Relaxed surfaces of InIPb2Te2 (Cmcm)

Miller indices refer to the conventional cell with roughly a = 4.6 Å, b = 13.1 Å, c = 14.5 Å. A slab's termination, or an adsorbate's site, needn't be the most stable one. Unless it was free, the lattice is the bulk crystal's, which may come from another functional.

A (010) slab (4 I, 4 In, 8 Pb and 8 Te atoms), relaxed in r2SCAN:
24
Lattice="4.5977 0 0 0 14.5785 0 0 0 24.7471" pbc="T T F"
In 0 10.934 7.29
I 2.299 3.645 7.631
Te 2.299 8.442 7.591
Te 2.299 13.425 7.591
Pb 0 0.986 7.673
Pb 0 6.304 7.673
I 0 10.934 10.498
Pb 2.299 8.272 10.603
Pb 2.299 13.596 10.603
Te 0 1.171 10.673
Te 0 6.118 10.673
In 2.299 3.645 10.903
In 2.299 10.934 13.844
Pb 2.299 0.983 14.145
Pb 2.299 6.307 14.145
Te 0 8.461 14.074
Te 0 13.407 14.074
I 0 3.645 14.249
Pb 0 8.275 17.074
I 2.299 10.934 17.116
Pb 0 13.593 17.074
Te 2.299 1.153 17.157
Te 2.299 6.136 17.157
In 0 3.645 17.457

A (041) slab (8 I, 8 In, 16 Pb and 16 Te atoms), relaxed in r2SCAN with the first 26 atoms held:
48
Lattice="4.5977 0 0 2.2988 29.8722 0 0 0 29.3491" pbc="T T F"
I 4.598 14.498 11.418
In 2.299 29.432 11.409
Pb 2.299 11.945 12.156
Te 4.598 27.095 12.345
Te 4.598 9.845 12.626
Pb 2.299 24.994 12.815
In 2.299 7.507 13.561
I 4.598 22.441 13.552
Te 4.598 4.994 13.707
Pb 2.299 19.817 13.969
Pb 2.299 2.893 14.173
Te 4.598 17.716 14.435
I 4.598 0.268 14.59
In 2.299 15.202 14.58
Pb 4.598 27.588 15.327
Te 4.598 12.865 15.516
Te 2.299 25.487 15.797
Pb 2.299 10.765 15.986
I 4.598 8.212 16.723
In 4.598 23.15 16.732
Te 2.299 20.637 16.878
Pb 2.299 5.587 17.14
Pb 4.598 18.536 17.344
Te 4.598 3.487 17.606
In 2.299 0.973 17.752
I 2.299 15.911 17.761
I 2.298 20.93 7.189
Pb 4.597 18.532 7.668
Te 2.298 16.341 8.072
In 4.597 13.866 8.241
Te 2.298 11.48 9.18
Pb 4.597 9.392 9.662
In 2.299 21.501 10.227
I 2.298 6.797 10.325
Te 4.597 19.249 10.618
Pb 4.597 4.177 10.826
Pb 2.298 17.038 10.952
Te 2.298 2.075 11.268
Pb 4.597 13.316 18.478
Te 2.298 28.504 18.587
Te 2.298 11.242 18.963
Pb 4.596 26.495 19.092
In 4.596 8.85 19.867
Te 2.298 6.367 20.048
Pb 4.597 4.245 20.5
I 2.299 1.662 20.926
Pb 2.298 28.819 21.642
Te 4.597 26.799 22.03

A (021) slab (4 I, 4 In, 8 Pb and 8 Te atoms), relaxed in r2SCAN with the first 10 atoms held:
24
Lattice="4.5977 0 0 2.2988 15.961 0 0 0 27.8847" pbc="T T F"
In 4.598 2.505 11.764
In 2.299 10.722 12.294
Te 4.598 8.287 12.936
Te 2.299 0.4 13.145
Pb 2.299 6.321 13.81
Pb 2.299 14.396 14.023
I 4.598 3.831 14.74
I 4.598 12.04 15.253
Pb 2.299 1.476 15.97
Pb 2.299 9.551 16.182
Te 2.299 13.815 7.295
Pb 4.598 11.913 8.075
I 2.299 9.392 9.333
Pb 2.299 14.702 10.112
Pb 4.598 6.941 10.261
Te 4.598 12.834 11.007
Te 2.299 4.945 11.131
Te 2.299 15.482 16.838
Te 4.598 7.492 16.993
In 2.299 5.36 17.832
In 4.598 13.274 18.227
Te 2.299 10.86 18.845
Pb 4.598 8.818 19.726
I 2.299 6.56 20.675

A (001) slab (4 I, 4 In, 8 Pb and 8 Te atoms), relaxed in r2SCAN:
24
Lattice="6.8925 0 0 -3.0669 8.6688 0 0 0 28.9985" pbc="T T F"
I 1.011 2.761 7.302
In 3.966 3.774 7.466
Te 4.491 1.575 9.719
Te 2.985 5.954 9.699
Pb 0.182 4.873 9.839
Pb 1.6 0.676 9.864
Pb 3.791 3.788 11.803
Pb 2.164 8.067 11.893
Te 0.889 2.787 11.988
Te -0.659 7.074 12.02
In 1.268 0.472 14.488
I 4.332 1.542 14.492
In -0.265 4.806 14.51
I 2.798 5.877 14.507
Te 0.875 2.74 16.979
Te -0.645 7.122 17.01
Pb 3.697 3.733 17.106
Pb 2.258 8.122 17.196
Pb 0.067 5.011 19.134
Pb 1.716 0.539 19.159
Te 4.519 1.62 19.3
Te 2.958 5.91 19.279
In 2.433 8.109 21.533
I -0.522 7.096 21.697
